Relaxed structures from a DFT study of these cases:
- a 2-atom Ir cluster on bare β-Si3N4(0001)
- a single Ir adatom on bare β-Si3N4(0001)
- a 3-atom Ir cluster on bare β-Si3N4(0001)
- a 4-atom Ir cluster on bare β-Si3N4(0001)
- a 5-atom Ir cluster on bare β-Si3N4(0001)
- a 6-atom Ir cluster on bare β-Si3N4(0001)

They can include metastable forms and reference structures, such as a clean host or a free molecule. Learned potentials proposed many of the starting structures, and made any amorphous part.

A slab (H18Ir5N60Si45, net moment 1 μB), relaxed in r2SCAN+rVV10 with the first 60 atoms held:
128
Lattice="13.1581 0 0 -6.5791 11.3953 0 0 0 25.8" pbc="T T F"
H 10.907 0.976 2
H 6.859 1.36 2
H 1.971 1.461 2
H 4.328 4.775 2
H 0.28 5.159 2
H 8.55 5.26 2
H -2.251 8.573 2
H 6.859 8.957 2
H 1.971 9.058 2
H 4.547 1.866 2.36
H -0.658 2.726 2.36
H 9.269 3.005 2.36
H -2.032 5.664 2.36
H 5.922 6.525 2.36
H 2.69 6.803 2.36
H 4.547 9.463 2.36
H -0.657 10.323 2.36
H -3.889 10.601 2.36
N 8.772 0 3.197
Si 10.487 0.212 3.197
Si 7.731 1.379 3.197
Si 1.52 2.207 3.197
N -0.204 2.392 3.197
N 4.609 2.426 3.197
N 8.752 2.779 3.197
N 2.193 3.798 3.197
Si 3.908 4.011 3.197
Si 1.152 5.177 3.197
Si 8.099 6.006 3.197
N -1.97 6.225 3.197
N 6.376 6.19 3.197
N 2.173 6.577 3.197
N -4.386 7.597 3.197
Si -2.672 7.809 3.197
Si 7.731 8.975 3.197
Si 1.52 9.804 3.197
N -0.204 9.989 3.197
N 4.609 10.023 3.197
N -4.406 10.375 3.197
N 4.386 0 4.649
N 10.985 1.02 4.649
N 1.97 1.372 4.649
N 6.782 1.406 4.649
Si 5.059 1.591 4.649
Si -1.152 2.42 4.649
Si 9.251 3.586 4.649
N -2.193 3.798 4.649
N 4.406 4.818 4.649
N 0.203 5.205 4.649
N 8.549 5.171 4.649
Si -1.52 5.39 4.649
Si 5.427 6.218 4.649
Si 2.672 7.384 4.649
N 4.386 7.597 4.649
N -2.173 8.617 4.649
N 1.97 8.969 4.649
N 6.782 9.003 4.649
Si 5.059 9.188 4.649
Si -1.152 10.017 4.649
Si -3.908 11.183 4.649
Si 10.495 0.195 6.075
Si 7.742 1.39 6.091
Si 1.501 2.218 6.07
N -0.225 2.351 6.11
N 4.609 2.408 6.096
N 8.76 2.793 6.094
N 2.182 3.816 6.126
Si 3.919 3.995 6.102
Si 1.169 5.22 6.08
Si 8.071 5.997 6.11
N -1.919 6.212 6.128
N 6.355 6.188 6.114
N 2.162 6.631 6.123
N -4.381 7.594 6.122
Si -2.662 7.777 6.064
Si 7.736 8.99 6.073
Si 1.493 9.802 6.077
N -0.231 9.945 6.112
N 4.642 10.02 6.107
N -4.434 10.412 6.109
N 2.194 11.387 6.12
N 10.882 1.058 7.549
N 6.783 1.342 7.507
N 2.066 1.456 7.533
Si 5.063 1.527 7.546
N 4.378 4.806 7.542
N 8.58 5.199 7.548
N -2.216 8.588 7.544
N 6.779 8.925 7.536
Si -1.138 2.388 7.641
Si 9.276 3.603 7.555
N -2.165 3.792 7.597
N 0.252 5.168 7.581
Si -1.474 5.353 7.611
Si 5.399 6.211 7.598
N 4.388 7.604 7.621
N 2.002 9.04 7.56
Si 5.05 9.204 7.636
Si -1.164 9.992 7.628
Si -3.925 11.207 7.623
N -2.21 11.353 7.561
Si 2.665 7.422 7.655
Si 10.347 0.008 8.779
Si 1.417 2.411 8.779
Si 1.458 5.239 8.804
Si -2.815 7.642 8.785
Si -5.239 9.079 8.767
Si 1.318 9.974 8.808
N 8.748 2.729 8.93
Si 7.589 1.464 9.049
N 4.643 2.33 9.003
N -0.173 2.415 9.014
N 6.387 6.059 9.037
N -0.271 9.966 9.05
N 4.582 10.038 9.015
N -4.416 10.429 9.028
Si 4.114 3.988 9.077
Si 8.134 5.866 9.123
N -2.033 6.193 9.057
N 2.184 6.642 9.06
N 8.7 7.625 9.2
N 8.695 0.029 9.271
N 2.294 3.809 9.267
Ir 5.843 4.758 10.424
Ir 5.961 2.22 10.536
Ir 8.21 3.771 10.527
Ir 9.984 5.259 10.452
Ir 6.626 3.625 12.441

A slab (H18Ir5N60Si45, net moment 1 μB), relaxed in PBEsol with the first 60 atoms held:
128
Lattice="13.1581 0 0 -6.5791 11.3953 0 0 0 25.8" pbc="T T F"
H 10.907 0.976 2
H 6.859 1.36 2
H 1.971 1.461 2
H 4.328 4.775 2
H 0.28 5.159 2
H 8.55 5.26 2
H -2.251 8.573 2
H 6.859 8.957 2
H 1.971 9.058 2
H 4.547 1.866 2.36
H -0.658 2.726 2.36
H 9.269 3.005 2.36
H -2.032 5.664 2.36
H 5.922 6.525 2.36
H 2.69 6.803 2.36
H 4.547 9.463 2.36
H -0.657 10.323 2.36
H -3.889 10.601 2.36
N 8.772 0 3.197
Si 10.487 0.212 3.197
Si 7.731 1.379 3.197
Si 1.52 2.207 3.197
N -0.204 2.392 3.197
N 4.609 2.426 3.197
N 8.752 2.779 3.197
N 2.193 3.798 3.197
Si 3.908 4.011 3.197
Si 1.152 5.177 3.197
Si 8.099 6.006 3.197
N -1.97 6.225 3.197
N 6.376 6.19 3.197
N 2.173 6.577 3.197
N -4.386 7.597 3.197
Si -2.672 7.809 3.197
Si 7.731 8.975 3.197
Si 1.52 9.804 3.197
N -0.204 9.989 3.197
N 4.609 10.023 3.197
N -4.406 10.375 3.197
N 4.386 0 4.649
N 10.985 1.02 4.649
N 1.97 1.372 4.649
N 6.782 1.406 4.649
Si 5.059 1.591 4.649
Si -1.152 2.42 4.649
Si 9.251 3.586 4.649
N -2.193 3.798 4.649
N 4.406 4.818 4.649
N 0.203 5.205 4.649
N 8.549 5.171 4.649
Si -1.52 5.39 4.649
Si 5.427 6.218 4.649
Si 2.672 7.384 4.649
N 4.386 7.597 4.649
N -2.173 8.617 4.649
N 1.97 8.969 4.649
N 6.782 9.003 4.649
Si 5.059 9.188 4.649
Si -1.152 10.017 4.649
Si -3.908 11.183 4.649
Si -2.697 7.763 6.05
N 8.799 0.03 6.112
Si 10.523 0.208 6.133
Si 7.761 1.408 6.079
Si 1.487 2.185 6.121
N -0.233 2.385 6.113
N 4.697 2.453 6.12
N 8.74 2.839 6.128
N 2.208 3.776 6.139
Si 3.925 3.997 6.087
Si 1.165 5.164 6.072
Si 8.054 5.992 6.084
N 6.32 6.145 6.139
N -1.931 6.214 6.112
N 2.137 6.61 6.134
N 8.738 7.574 6.088
Si 7.741 8.986 6.101
Si 1.542 9.835 6.105
N -0.188 9.965 6.085
N 4.648 10.005 6.137
N -4.406 10.399 6.111
N -2.318 8.658 7.425
N 4.458 0.053 7.468
N 0.207 4.984 7.521
Si -1.221 9.979 7.482
Si -3.805 11.225 7.533
N 10.951 1.034 7.592
N 6.855 1.296 7.573
N 1.97 1.365 7.58
Si 5.146 1.618 7.621
Si -1.213 2.466 7.577
N 4.272 4.844 7.6
N 8.612 5.254 7.568
Si -1.488 5.453 7.647
Si 2.59 7.45 7.64
N 6.846 8.992 7.587
N 2.073 9.11 7.579
Si 5.085 9.146 7.616
Si 9.23 3.616 7.667
N -2.211 3.869 7.663
Si 5.4 6.202 7.675
N 4.333 7.576 7.671
Si 8.055 1.383 8.797
Si 3.824 3.73 8.812
Si 1.317 5.165 8.777
Si 7.944 6.236 8.788
N -0.211 2.398 9.001
N -1.607 6.46 9.024
N 1.761 6.751 9.033
Si -2.556 7.87 8.996
N -0.348 9.877 9.009
N 4.617 2.346 9.054
N 8.781 2.8 9.065
N 6.349 6.231 9.066
Si 7.809 9.054 9.083
Si 1.481 9.764 9.124
N 4.691 9.982 9.107
N -3.994 10.28 9.071
Si 10.666 0.297 9.207
Si 1.5 2.023 9.161
N 2.177 3.771 9.316
N -4.328 7.608 9.266
N 2.242 11.357 9.349
Ir 0.028 7.996 9.52
Ir -2.161 9.88 9.992
Ir -0.47 1.022 10.309
Ir 6.169 10.055 10.341
Ir 2.048 0.125 10.46

A slab (H18Ir5N60Si45, net moment 1 μB), relaxed in rev-vdW-DF2 with the first 60 atoms held:
128
Lattice="13.1581 0 0 -6.5791 11.3953 0 0 0 25.8" pbc="T T F"
H 10.907 0.976 2
H 6.859 1.36 2
H 1.971 1.461 2
H 4.328 4.775 2
H 0.28 5.159 2
H 8.55 5.26 2
H -2.251 8.573 2
H 6.859 8.957 2
H 1.971 9.058 2
H 4.547 1.866 2.36
H -0.658 2.726 2.36
H 9.269 3.005 2.36
H -2.032 5.664 2.36
H 5.922 6.525 2.36
H 2.69 6.803 2.36
H 4.547 9.463 2.36
H -0.657 10.323 2.36
H -3.889 10.601 2.36
N 8.772 0 3.197
Si 10.487 0.212 3.197
Si 7.731 1.379 3.197
Si 1.52 2.207 3.197
N -0.204 2.392 3.197
N 4.609 2.426 3.197
N 8.752 2.779 3.197
N 2.193 3.798 3.197
Si 3.908 4.011 3.197
Si 1.152 5.177 3.197
Si 8.099 6.006 3.197
N -1.97 6.225 3.197
N 6.376 6.19 3.197
N 2.173 6.577 3.197
N -4.386 7.597 3.197
Si -2.672 7.809 3.197
Si 7.731 8.975 3.197
Si 1.52 9.804 3.197
N -0.204 9.989 3.197
N 4.609 10.023 3.197
N -4.406 10.375 3.197
N 4.386 0 4.649
N 10.985 1.02 4.649
N 1.97 1.372 4.649
N 6.782 1.406 4.649
Si 5.059 1.591 4.649
Si -1.152 2.42 4.649
Si 9.251 3.586 4.649
N -2.193 3.798 4.649
N 4.406 4.818 4.649
N 0.203 5.205 4.649
N 8.549 5.171 4.649
Si -1.52 5.39 4.649
Si 5.427 6.218 4.649
Si 2.672 7.384 4.649
N 4.386 7.597 4.649
N -2.173 8.617 4.649
N 1.97 8.969 4.649
N 6.782 9.003 4.649
Si 5.059 9.188 4.649
Si -1.152 10.017 4.649
Si -3.908 11.183 4.649
N 8.798 0.028 6.113
Si 10.523 0.208 6.137
Si 7.761 1.408 6.084
Si 1.486 2.183 6.127
N -0.235 2.382 6.121
N 4.693 2.449 6.125
N 8.738 2.841 6.134
N 2.205 3.776 6.139
Si 3.924 3.995 6.093
Si 1.161 5.167 6.08
Si 8.056 5.995 6.089
N 6.321 6.146 6.143
N -1.929 6.214 6.118
N 2.136 6.614 6.14
N 8.739 7.579 6.093
Si -2.693 7.766 6.06
Si 7.739 8.991 6.108
Si 1.542 9.832 6.111
N -0.19 9.962 6.09
N 4.648 10.005 6.14
N -4.404 10.402 6.119
N -2.316 8.657 7.444
N 4.455 0.048 7.488
N 0.21 4.997 7.538
Si -1.217 9.977 7.491
N 10.948 1.026 7.604
N 6.855 1.302 7.581
N 1.966 1.366 7.594
Si 5.146 1.616 7.632
Si -1.212 2.458 7.591
N 4.279 4.835 7.608
N 8.607 5.26 7.58
N 6.846 9.009 7.6
N 2.068 9.109 7.593
Si 5.083 9.15 7.624
Si -3.811 11.223 7.552
Si 9.225 3.623 7.677
N -2.212 3.862 7.669
Si -1.492 5.45 7.661
Si 5.4 6.196 7.683
Si 2.597 7.45 7.65
N 4.341 7.576 7.67
Si 8.026 1.402 8.833
Si 3.845 3.742 8.848
Si 1.314 5.163 8.807
Si 7.942 6.223 8.822
N -0.213 2.389 9.022
N -1.643 6.445 9.044
Si -2.568 7.866 9.017
N -0.345 9.871 9.018
N 4.629 2.348 9.072
N 8.765 2.817 9.081
N 6.342 6.221 9.082
N 1.806 6.733 9.054
Si 7.793 9.066 9.106
Si 1.487 9.769 9.147
N 4.669 9.98 9.115
N -4.02 10.3 9.107
Si 10.651 0.296 9.222
Si 1.499 2.027 9.178
N 2.184 3.768 9.329
N -4.345 7.615 9.283
N 2.23 11.372 9.36
Ir 0.056 7.992 9.567
Ir -2.146 9.859 10.056
Ir -0.518 1.023 10.355
Ir 6.136 10.027 10.393
Ir 2.045 0.165 10.513

A slab (H18Ir5N60Si45, net moment 1 μB), relaxed in PBEsol with the first 60 atoms held:
128
Lattice="13.1581 0 0 -6.5791 11.3953 0 0 0 25.8" pbc="T T F"
H 10.907 0.976 2
H 6.859 1.36 2
H 1.971 1.461 2
H 4.328 4.775 2
H 0.28 5.159 2
H 8.55 5.26 2
H -2.251 8.573 2
H 6.859 8.957 2
H 1.971 9.058 2
H 4.547 1.866 2.36
H -0.658 2.726 2.36
H 9.269 3.005 2.36
H -2.032 5.664 2.36
H 5.922 6.525 2.36
H 2.69 6.803 2.36
H 4.547 9.463 2.36
H -0.657 10.323 2.36
H -3.889 10.601 2.36
N 8.772 0 3.197
Si 10.487 0.212 3.197
Si 7.731 1.379 3.197
Si 1.52 2.207 3.197
N -0.204 2.392 3.197
N 4.609 2.426 3.197
N 8.752 2.779 3.197
N 2.193 3.798 3.197
Si 3.908 4.011 3.197
Si 1.152 5.177 3.197
Si 8.099 6.006 3.197
N -1.97 6.225 3.197
N 6.376 6.19 3.197
N 2.173 6.577 3.197
N -4.386 7.597 3.197
Si -2.672 7.809 3.197
Si 7.731 8.975 3.197
Si 1.52 9.804 3.197
N -0.204 9.989 3.197
N 4.609 10.023 3.197
N -4.406 10.375 3.197
N 4.386 0 4.649
N 10.985 1.02 4.649
N 1.97 1.372 4.649
N 6.782 1.406 4.649
Si 5.059 1.591 4.649
Si -1.152 2.42 4.649
Si 9.251 3.586 4.649
N -2.193 3.798 4.649
N 4.406 4.818 4.649
N 0.203 5.205 4.649
N 8.549 5.171 4.649
Si -1.52 5.39 4.649
Si 5.427 6.218 4.649
Si 2.672 7.384 4.649
N 4.386 7.597 4.649
N -2.173 8.617 4.649
N 1.97 8.969 4.649
N 6.782 9.003 4.649
Si 5.059 9.188 4.649
Si -1.152 10.017 4.649
Si -3.908 11.183 4.649
Si 10.495 0.202 6.084
Si 7.738 1.389 6.099
Si 1.507 2.216 6.078
N -0.222 2.349 6.115
N 4.609 2.408 6.104
N 8.758 2.793 6.1
N 2.183 3.817 6.142
Si 3.921 3.999 6.11
Si 1.164 5.219 6.088
Si 8.075 5.996 6.115
N -1.916 6.213 6.135
N 6.356 6.194 6.117
N 2.159 6.633 6.129
N -4.38 7.596 6.134
Si -2.66 7.781 6.075
Si 7.732 8.987 6.08
Si 1.496 9.799 6.085
N -0.232 9.94 6.119
N 4.642 10.025 6.11
N -4.435 10.41 6.115
N 2.194 11.387 6.132
N 6.781 1.332 7.521
N 2.084 1.451 7.541
N 6.767 8.921 7.543
N 10.881 1.07 7.56
Si 5.059 1.523 7.558
Si 9.273 3.599 7.569
N -2.164 3.788 7.604
N 4.387 4.811 7.553
N 0.25 5.167 7.594
N 8.581 5.201 7.559
Si -1.48 5.353 7.621
Si 5.402 6.227 7.602
N 4.381 7.611 7.625
N -2.211 8.582 7.564
N 2.007 9.04 7.571
Si 5.037 9.214 7.644
Si -1.153 9.988 7.645
Si -3.925 11.193 7.633
N -2.209 11.345 7.575
Si -1.125 2.393 7.651
Si 2.66 7.415 7.666
Si 10.336 0.014 8.789
Si 1.435 2.417 8.787
Si 1.473 5.228 8.812
Si -2.827 7.637 8.811
Si 7.915 9.073 8.775
Si 1.322 9.98 8.823
N 4.675 2.332 9.03
N -0.162 2.43 9.034
N 8.738 2.736 8.957
N 4.573 10.037 9.04
Si 7.568 1.464 9.079
Si 4.143 3.994 9.096
Si 8.131 5.857 9.144
N 6.378 6.083 9.053
N -2.045 6.173 9.086
N 2.196 6.64 9.087
N -0.273 9.962 9.081
N -4.409 10.423 9.053
N 8.684 7.616 9.234
N 8.689 0.039 9.308
N 2.322 3.805 9.299
Ir 8.17 3.811 10.519
Ir 5.85 4.809 10.451
Ir 9.997 5.241 10.461
Ir 5.97 2.287 10.574
Ir 6.633 3.661 12.476

A slab (H18Ir5N60Si45, net moment 1 μB), relaxed in rev-vdW-DF2 with the first 60 atoms held:
128
Lattice="13.1581 0 0 -6.5791 11.3953 0 0 0 25.8" pbc="T T F"
H 10.907 0.976 2
H 6.859 1.36 2
H 1.971 1.461 2
H 4.328 4.775 2
H 0.28 5.159 2
H 8.55 5.26 2
H -2.251 8.573 2
H 6.859 8.957 2
H 1.971 9.058 2
H 4.547 1.866 2.36
H -0.658 2.726 2.36
H 9.269 3.005 2.36
H -2.032 5.664 2.36
H 5.922 6.525 2.36
H 2.69 6.803 2.36
H 4.547 9.463 2.36
H -0.657 10.323 2.36
H -3.889 10.601 2.36
N 8.772 0 3.197
Si 10.487 0.212 3.197
Si 7.731 1.379 3.197
Si 1.52 2.207 3.197
N -0.204 2.392 3.197
N 4.609 2.426 3.197
N 8.752 2.779 3.197
N 2.193 3.798 3.197
Si 3.908 4.011 3.197
Si 1.152 5.177 3.197
Si 8.099 6.006 3.197
N -1.97 6.225 3.197
N 6.376 6.19 3.197
N 2.173 6.577 3.197
N -4.386 7.597 3.197
Si -2.672 7.809 3.197
Si 7.731 8.975 3.197
Si 1.52 9.804 3.197
N -0.204 9.989 3.197
N 4.609 10.023 3.197
N -4.406 10.375 3.197
N 4.386 0 4.649
N 10.985 1.02 4.649
N 1.97 1.372 4.649
N 6.782 1.406 4.649
Si 5.059 1.591 4.649
Si -1.152 2.42 4.649
Si 9.251 3.586 4.649
N -2.193 3.798 4.649
N 4.406 4.818 4.649
N 0.203 5.205 4.649
N 8.549 5.171 4.649
Si -1.52 5.39 4.649
Si 5.427 6.218 4.649
Si 2.672 7.384 4.649
N 4.386 7.597 4.649
N -2.173 8.617 4.649
N 1.97 8.969 4.649
N 6.782 9.003 4.649
Si 5.059 9.188 4.649
Si -1.152 10.017 4.649
Si -3.908 11.183 4.649
Si 10.496 0.2 6.09
Si 7.736 1.39 6.106
Si 1.505 2.215 6.085
N -0.226 2.35 6.123
N 4.611 2.407 6.109
N 8.757 2.796 6.106
N 2.184 3.817 6.142
Si 3.923 4 6.116
Si 1.164 5.219 6.095
Si 8.075 5.994 6.123
N -1.918 6.211 6.14
N 6.355 6.19 6.124
N 2.161 6.633 6.135
N -4.381 7.595 6.135
Si -2.66 7.781 6.08
Si 7.732 8.989 6.086
Si 1.495 9.799 6.091
N -0.232 9.942 6.124
N 4.644 10.022 6.118
N -4.434 10.413 6.121
N 2.193 11.388 6.133
N 6.784 1.338 7.534
N 10.879 1.062 7.573
N 2.073 1.454 7.555
Si 5.061 1.528 7.569
Si 9.267 3.598 7.581
N -2.168 3.789 7.616
N 4.388 4.806 7.567
N 0.251 5.169 7.605
N 8.58 5.203 7.574
Si -1.48 5.355 7.632
Si 5.406 6.22 7.617
N 4.384 7.608 7.636
N -2.211 8.583 7.57
N 6.775 8.924 7.558
N 2.003 9.041 7.582
Si -3.926 11.199 7.644
N -2.208 11.349 7.582
Si -1.133 2.389 7.663
Si 2.66 7.418 7.676
Si 5.045 9.211 7.657
Si -1.156 9.988 7.652
Si 10.352 0.018 8.825
Si 1.427 2.4 8.823
Si 1.45 5.236 8.849
Si -2.804 7.658 8.846
Si 7.906 9.08 8.811
Si 1.324 9.962 8.856
N 4.662 2.331 9.042
N 8.737 2.74 8.975
Si 7.572 1.464 9.096
N -0.174 2.424 9.054
Si 4.13 3.992 9.113
N 6.381 6.08 9.075
N -2.036 6.183 9.099
N 2.196 6.642 9.102
N -0.276 9.96 9.095
N 4.581 10.031 9.059
N -4.405 10.428 9.07
Si 8.137 5.863 9.162
N 8.696 7.622 9.245
N 8.693 0.031 9.322
N 2.306 3.806 9.314
Ir 5.827 4.81 10.493
Ir 10.013 5.246 10.506
Ir 5.963 2.267 10.608
Ir 8.173 3.812 10.569
Ir 6.618 3.651 12.535

A slab (H18Ir6N60Si45, net moment 4 μB), relaxed in r2SCAN+rVV10 with the first 60 atoms held:
129
Lattice="13.1581 0 0 -6.5791 11.3953 0 0 0 25.8" pbc="T T F"
H 10.907 0.976 2
H 6.859 1.36 2
H 1.971 1.461 2
H 4.328 4.775 2
H 0.28 5.159 2
H 8.55 5.26 2
H -2.251 8.573 2
H 6.859 8.957 2
H 1.971 9.058 2
H 4.547 1.866 2.36
H -0.658 2.726 2.36
H 9.269 3.005 2.36
H -2.032 5.664 2.36
H 5.922 6.525 2.36
H 2.69 6.803 2.36
H 4.547 9.463 2.36
H -0.657 10.323 2.36
H -3.889 10.601 2.36
N 8.772 0 3.197
Si 10.487 0.212 3.197
Si 7.731 1.379 3.197
Si 1.52 2.207 3.197
N -0.204 2.392 3.197
N 4.609 2.426 3.197
N 8.752 2.779 3.197
N 2.193 3.798 3.197
Si 3.908 4.011 3.197
Si 1.152 5.177 3.197
Si 8.099 6.006 3.197
N -1.97 6.225 3.197
N 6.376 6.19 3.197
N 2.173 6.577 3.197
N -4.386 7.597 3.197
Si -2.672 7.809 3.197
Si 7.731 8.975 3.197
Si 1.52 9.804 3.197
N -0.204 9.989 3.197
N 4.609 10.023 3.197
N -4.406 10.375 3.197
N 4.386 0 4.649
N 10.985 1.02 4.649
N 1.97 1.372 4.649
N 6.782 1.406 4.649
Si 5.059 1.591 4.649
Si -1.152 2.42 4.649
Si 9.251 3.586 4.649
N -2.193 3.798 4.649
N 4.406 4.818 4.649
N 0.203 5.205 4.649
N 8.549 5.171 4.649
Si -1.52 5.39 4.649
Si 5.427 6.218 4.649
Si 2.672 7.384 4.649
N 4.386 7.597 4.649
N -2.173 8.617 4.649
N 1.97 8.969 4.649
N 6.782 9.003 4.649
Si 5.059 9.188 4.649
Si -1.152 10.017 4.649
Si -3.908 11.183 4.649
Si 1.211 5.18 6.043
N 8.783 0.005 6.13
Si 10.508 0.191 6.106
Si 7.738 1.383 6.079
Si 1.499 2.204 6.106
N -0.231 2.41 6.116
N 4.67 2.4 6.131
N 8.706 2.823 6.109
N 2.215 3.776 6.089
Si 3.932 3.971 6.073
Si 8.056 6.005 6.073
N 6.335 6.125 6.121
N -1.948 6.247 6.098
N 2.209 6.581 6.091
N 8.737 7.587 6.091
Si -2.712 7.8 6.073
Si 7.74 9.006 6.095
Si 1.512 9.798 6.105
N -0.227 9.948 6.127
N 4.63 10.007 6.111
N -4.407 10.415 6.126
N 0.271 5.192 7.445
Si -1.251 2.482 7.531
N 10.899 3.866 7.513
Si -1.437 5.401 7.531
N -2.366 8.648 7.521
N 6.804 8.948 7.527
N 2.072 8.987 7.512
N 10.989 1.017 7.558
N 6.826 1.254 7.573
N 1.926 1.421 7.577
Si 9.191 3.617 7.617
N 4.286 4.822 7.552
N 8.589 5.256 7.571
Si 5.407 6.158 7.647
Si 2.702 7.373 7.569
N 4.403 7.565 7.61
Si 5.087 9.137 7.563
Si -1.206 9.951 7.593
Si -3.93 11.22 7.638
Si 5.098 1.571 7.667
N -2.188 11.372 7.674
Si 8.037 1.33 8.771
Si 3.79 3.74 8.772
Si 7.896 6.218 8.788
N 4.642 2.407 9.04
N 8.821 2.727 8.999
Si 1.094 5.149 8.998
N 2.172 6.537 9.02
Si -2.725 7.847 9.022
N -0.181 9.556 8.971
N 4.672 10.013 9.012
Si 10.641 0.249 9.118
Si 1.4 2.125 9.113
N -0.363 2.753 9.077
N 6.317 6.146 9.057
N -1.773 6.303 9.055
Si 7.628 9.058 9.067
Si 1.591 9.621 9.068
N -4.525 10.453 9.068
N 2.154 3.754 9.234
N 8.728 7.625 9.282
N 2.251 11.298 9.272
Ir -0.582 7.805 9.826
Ir -0.911 4.643 9.932
Ir 0.797 0.159 10.291
Ir 1.864 7.84 10.424
Ir 5.896 9.552 10.429
Ir 12.012 1.607 10.467

A slab (H18Ir6N60Si45, net moment 2 μB), relaxed in r2SCAN+rVV10 with the first 60 atoms held:
129
Lattice="13.1581 0 0 -6.5791 11.3953 0 0 0 25.8" pbc="T T F"
H 10.907 0.976 2
H 6.859 1.36 2
H 1.971 1.461 2
H 4.328 4.775 2
H 0.28 5.159 2
H 8.55 5.26 2
H -2.251 8.573 2
H 6.859 8.957 2
H 1.971 9.058 2
H 4.547 1.866 2.36
H -0.658 2.726 2.36
H 9.269 3.005 2.36
H -2.032 5.664 2.36
H 5.922 6.525 2.36
H 2.69 6.803 2.36
H 4.547 9.463 2.36
H -0.657 10.323 2.36
H -3.889 10.601 2.36
N 8.772 0 3.197
Si 10.487 0.212 3.197
Si 7.731 1.379 3.197
Si 1.52 2.207 3.197
N -0.204 2.392 3.197
N 4.609 2.426 3.197
N 8.752 2.779 3.197
N 2.193 3.798 3.197
Si 3.908 4.011 3.197
Si 1.152 5.177 3.197
Si 8.099 6.006 3.197
N -1.97 6.225 3.197
N 6.376 6.19 3.197
N 2.173 6.577 3.197
N -4.386 7.597 3.197
Si -2.672 7.809 3.197
Si 7.731 8.975 3.197
Si 1.52 9.804 3.197
N -0.204 9.989 3.197
N 4.609 10.023 3.197
N -4.406 10.375 3.197
N 4.386 0 4.649
N 10.985 1.02 4.649
N 1.97 1.372 4.649
N 6.782 1.406 4.649
Si 5.059 1.591 4.649
Si -1.152 2.42 4.649
Si 9.251 3.586 4.649
N -2.193 3.798 4.649
N 4.406 4.818 4.649
N 0.203 5.205 4.649
N 8.549 5.171 4.649
Si -1.52 5.39 4.649
Si 5.427 6.218 4.649
Si 2.672 7.384 4.649
N 4.386 7.597 4.649
N -2.173 8.617 4.649
N 1.97 8.969 4.649
N 6.782 9.003 4.649
Si 5.059 9.188 4.649
Si -1.152 10.017 4.649
Si -3.908 11.183 4.649
Si 10.509 0.182 6.098
Si 7.751 1.386 6.059
Si 1.499 2.207 6.102
N -0.221 2.402 6.097
N 4.651 2.424 6.111
N 8.742 2.799 6.097
N 2.186 3.806 6.137
Si 3.918 3.997 6.084
Si 1.152 5.202 6.083
Si 8.047 5.999 6.108
N -1.925 6.231 6.113
N 6.333 6.155 6.122
N 2.15 6.612 6.111
N -4.378 7.586 6.141
Si -2.667 7.795 6.062
Si 7.742 8.988 6.104
Si 1.513 9.791 6.079
N -0.21 9.953 6.103
N 4.614 9.992 6.111
N -4.385 10.383 6.099
N 2.195 11.39 6.137
N 10.953 1.028 7.525
N 1.96 1.389 7.54
N 6.827 1.367 7.537
Si 9.228 3.65 7.541
N -2.207 8.647 7.526
N 2.072 9.006 7.547
N 6.802 8.981 7.535
N 4.423 0.013 7.554
Si 5.081 1.598 7.628
Si -1.182 2.429 7.553
N 10.94 3.817 7.567
N 4.317 4.8 7.569
N 0.186 5.136 7.569
N 8.549 5.212 7.552
Si -1.539 5.391 7.602
Si 2.684 7.354 7.645
N 4.396 7.548 7.627
Si 5.078 9.117 7.577
Si -1.127 10.033 7.617
Si -3.868 11.212 7.561
Si 5.45 6.157 7.694
Si -2.933 7.75 8.739
Si 7.924 1.303 8.802
Si 3.84 3.74 8.813
Si 1.392 5.157 8.785
Si 1.426 9.953 8.784
N -0.257 2.42 8.995
N 8.744 2.732 8.967
N -2.168 6.273 9.003
N 2.162 6.545 9.021
N 4.713 10.037 8.993
N -0.163 10.068 9.001
N -4.267 10.363 8.994
Si 10.681 0.249 9.064
Si 1.425 2.037 9.091
N 4.641 2.365 9.053
Si 7.995 5.967 9.077
N 6.365 6.052 9.073
Si 7.61 9.185 9.075
N 2.17 3.705 9.266
N 8.637 7.689 9.285
N 2.294 11.365 9.27
Ir 6.107 10.509 10.329
Ir 9.972 3.11 10.408
Ir 9.838 5.449 10.444
Ir 1.769 0.265 10.465
Ir 11.833 1.684 10.544
Ir 0.1 0.609 12.212
